Relaxed structures: Immm Rb2PtS2(001) on I-42d CuGaS2(110)

3 cells of Rb2PtS2(001) on 2 of CuGaS2(110), with [010] along [1-10]; the film is strained by +3.3% and −4.2% in the plane and +0.0% along its normal. The learned potential PET-MAD placed the film on the substrate, for up to three pairs of terminations. DFT then relaxed up to 6 Å on each side of the interface, with the rest of the substrate held and the rest of the film rigid, and the same atoms of each slab alone.

The interface (24 Cu, 24 Ga, 15 Pt, 30 Rb and 78 S atoms), relaxed in r2SCAN+rVV10:
171
Lattice="4.3727 6.0972 0 -8.5019 6.0972 0 0 0 60.48" pbc="T T F"
S -3.189 2.337 6.891
S -5.254 8.434 6.891
S -7.486 5.406 7.216
S -1.048 5.406 7.216
Cu -1.369 3.237 7.745
Ga -5.573 6.471 7.736
Ga 0.864 6.471 7.736
Cu -3.434 9.334 7.745
Cu -6.149 8.968 8.913
Cu 0.289 8.968 8.913
S 0.088 2.283 9.123
S -4.242 5.25 9.091
S 2.195 5.25 9.091
Ga -2.126 6.092 9.088
Ga 4.312 6.092 9.088
S -1.976 8.38 9.123
S -3.174 2.287 10.957
Ga -1.013 3.061 10.967
S -7.455 5.346 10.975
S -1.018 5.346 10.975
Cu -5.294 6.093 10.953
Cu 1.143 6.093 10.953
S -5.239 8.384 10.957
Ga -3.078 9.158 10.967
Cu 0 0 12.843
S 0.029 2.285 12.845
Ga -4.251 3.049 12.843
Ga 2.186 3.049 12.843
S -4.22 5.337 12.841
S 2.218 5.337 12.841
Cu -2.065 6.097 12.843
S -2.035 8.382 12.845
S -3.187 2.288 14.721
Cu -1.032 3.049 14.719
S -1.003 5.334 14.717
Ga -5.283 6.097 14.719
Ga 1.154 6.097 14.719
S -5.252 8.385 14.721
Cu -3.097 9.146 14.719
S -3.067 11.431 14.717
Ga 0 0 16.595
S 0.031 2.288 16.593
Cu -4.251 3.049 16.595
Cu 2.186 3.049 16.595
S -4.221 5.334 16.597
S 2.216 5.334 16.597
Ga -2.065 6.097 16.595
S -2.033 8.385 16.593
Ga -1.032 3.049 18.471
S -7.438 5.337 18.472
S -1.001 5.337 18.472
Cu -5.283 6.097 18.471
Cu 1.154 6.097 18.471
S -5.254 8.382 18.469
S 1.183 8.382 18.469
Ga -3.097 9.146 18.471
Cu 0 0 20.346
S 0.029 2.285 20.348
Ga -4.251 3.049 20.346
Ga 2.186 3.049 20.346
S -4.22 5.337 20.345
S 2.218 5.337 20.345
Cu -2.065 6.097 20.346
S -2.035 8.382 20.348
S -3.187 2.288 22.224
Cu -1.032 3.049 22.222
S -1.003 5.334 22.221
Ga -5.283 6.097 22.222
Ga 1.154 6.097 22.222
S -5.252 8.385 22.224
Cu -3.097 9.146 22.222
S -3.067 11.431 22.221
Ga -0.006 0.02 24.075
S 0.022 2.302 24.087
S -4.194 5.333 24.099
S 2.223 5.316 24.104
Ga -2.034 6.103 24.104
S -2.056 8.385 24.097
Cu -6.323 9.127 24.111
Cu 0.109 9.127 24.191
S -3.046 11.405 25.921
Ga -1.095 3.027 25.967
S -0.973 5.323 25.992
S -5.283 8.249 25.961
S 1.215 8.213 26.003
Ga -3.161 9.098 25.997
Cu -5.151 5.898 26.156
Cu 1.306 5.872 26.163
Ga -4.662 3.584 26.951
Cu 3.973 6.254 27.268
Ga 1.914 3.334 27.352
Cu -2.388 6.299 27.441
S -0.016 2.3 27.857
S -2.064 8.479 27.878
S 2.216 5.315 28.177
S -4.223 5.384 28.222
Rb -2.756 11.205 30.228
Rb 0.081 9.154 30.583
Rb -1.445 1.154 30.664
S 1.257 1.832 32.218
S 3.072 4.386 32.244
S -4.419 5.92 32.228
Pt -4.922 8.2 32.228
Pt 0.739 4.125 32.275
Pt -2.093 6.176 32.282
S -2.597 8.471 32.265
S -1.596 3.889 32.355
S 0.238 6.413 32.365
Rb -7.112 5.154 34.144
Rb -1.434 1.078 34.227
Rb -4.29 3.127 34.215
Rb 2.159 3.111 35.253
Rb -0.675 5.147 35.309
Rb -3.508 7.183 35.264
Pt -0.026 0.067 37.189
Pt -2.86 2.1 37.189
S -0.524 2.366 37.189
Pt -5.694 4.132 37.189
S -3.358 4.399 37.189
S 2.008 5.896 37.189
S -6.192 6.431 37.189
S -0.826 7.928 37.189
S -3.66 9.96 37.189
Rb 2.159 3.116 39.07
Rb -0.675 5.149 39.07
Rb -3.509 7.181 39.07
Rb -1.445 1.084 40.206
Rb -4.279 3.117 40.206
Rb -7.113 5.149 40.206
S 1.239 1.831 42.087
S -1.595 3.863 42.087
Pt 0.743 4.132 42.087
S 3.08 4.399 42.087
S -4.429 5.896 42.087
Pt -2.091 6.165 42.087
S 0.246 6.431 42.087
Pt -4.925 8.197 42.087
S -2.588 8.464 42.087
Rb -1.445 1.084 43.968
Rb -4.278 3.116 43.968
Rb -7.112 5.149 43.968
Rb 2.158 3.117 45.104
Rb -0.675 5.149 45.104
Rb -3.51 7.182 45.104
Pt -0.026 0.067 46.985
Pt -2.86 2.1 46.985
S -0.524 2.366 46.985
Pt -5.694 4.132 46.985
S -3.358 4.399 46.985
S 2.008 5.896 46.984
S -6.192 6.431 46.985
S -0.826 7.928 46.984
S -3.66 9.96 46.984
Rb 2.158 3.115 48.896
Rb -0.675 5.148 48.896
Rb -3.51 7.18 48.896
Rb -1.456 1.086 49.953
Rb -4.29 3.118 49.953
Rb -7.124 5.151 49.953
S 1.229 1.837 51.916
S -1.605 3.869 51.916
Pt 0.732 4.135 51.926
S 3.068 4.399 51.927
S -4.439 5.902 51.916
Pt -2.102 6.167 51.926
S 0.234 6.431 51.927
Pt -4.936 8.199 51.926
S -2.6 8.464 51.927
Rb -1.446 1.091 53.586
Rb -4.28 3.123 53.586
Rb -7.114 5.156 53.586

The strained slab of Immm Rb2PtS2(001) alone (15 Pt, 30 Rb and 30 S atoms), relaxed in r2SCAN+rVV10:
75
Lattice="4.3727 6.0972 0 -8.5019 6.0972 0 0 0 36" pbc="T T F"
Rb -1.446 1.065 6.527
Rb -4.279 3.096 6.53
Rb -7.113 5.128 6.527
Pt 0.739 4.111 8.133
Pt -2.095 6.143 8.134
Pt -4.929 8.175 8.133
S 1.237 1.813 8.158
S -1.597 3.845 8.162
S 3.075 4.376 8.153
S -4.431 5.877 8.161
S 0.241 6.409 8.156
S -2.593 8.441 8.156
Rb -1.447 1.061 10.134
Rb -4.282 3.095 10.135
Rb -7.115 5.129 10.135
Rb 2.158 3.096 11.158
Rb -0.677 5.129 11.16
Rb -3.511 7.161 11.16
Pt -0.028 0.049 13.097
Pt -2.862 2.082 13.097
S -0.525 2.349 13.097
Pt -5.696 4.114 13.097
S -3.359 4.381 13.097
S 2.007 5.878 13.096
S -6.193 6.413 13.097
S -0.827 7.91 13.096
S -3.661 9.942 13.096
Rb 2.157 3.098 14.977
Rb -0.677 5.131 14.977
Rb -3.511 7.163 14.977
Rb -1.447 1.066 16.113
Rb -4.281 3.099 16.113
Rb -7.114 5.131 16.113
S 1.237 1.813 17.994
S -1.597 3.845 17.994
Pt 0.742 4.114 17.994
S 3.078 4.381 17.994
S -4.431 5.878 17.994
Pt -2.092 6.146 17.994
S 0.244 6.413 17.994
Pt -4.926 8.179 17.994
S -2.59 8.446 17.994
Rb -1.446 1.066 19.875
Rb -4.28 3.098 19.875
Rb -7.114 5.131 19.875
Rb 2.157 3.099 21.011
Rb -0.677 5.131 21.011
Rb -3.511 7.164 21.011
Pt -0.028 0.049 22.892
Pt -2.862 2.082 22.892
S -0.525 2.349 22.892
Pt -5.696 4.114 22.892
S -3.359 4.381 22.892
S 2.007 5.878 22.892
S -6.193 6.413 22.892
S -0.827 7.91 22.892
S -3.661 9.942 22.892
Rb 2.157 3.097 24.803
Rb -0.677 5.13 24.803
Rb -3.511 7.162 24.803
Rb -1.457 1.068 25.86
Rb -4.291 3.1 25.86
Rb -7.125 5.133 25.86
S 1.228 1.819 27.824
S -1.607 3.851 27.824
Pt 0.73 4.117 27.834
S 3.067 4.381 27.834
S -4.44 5.884 27.824
Pt -2.104 6.149 27.834
S 0.233 6.413 27.834
Pt -4.938 8.181 27.834
S -2.601 8.446 27.834
Rb -1.448 1.073 29.494
Rb -4.282 3.105 29.494
Rb -7.116 5.138 29.494
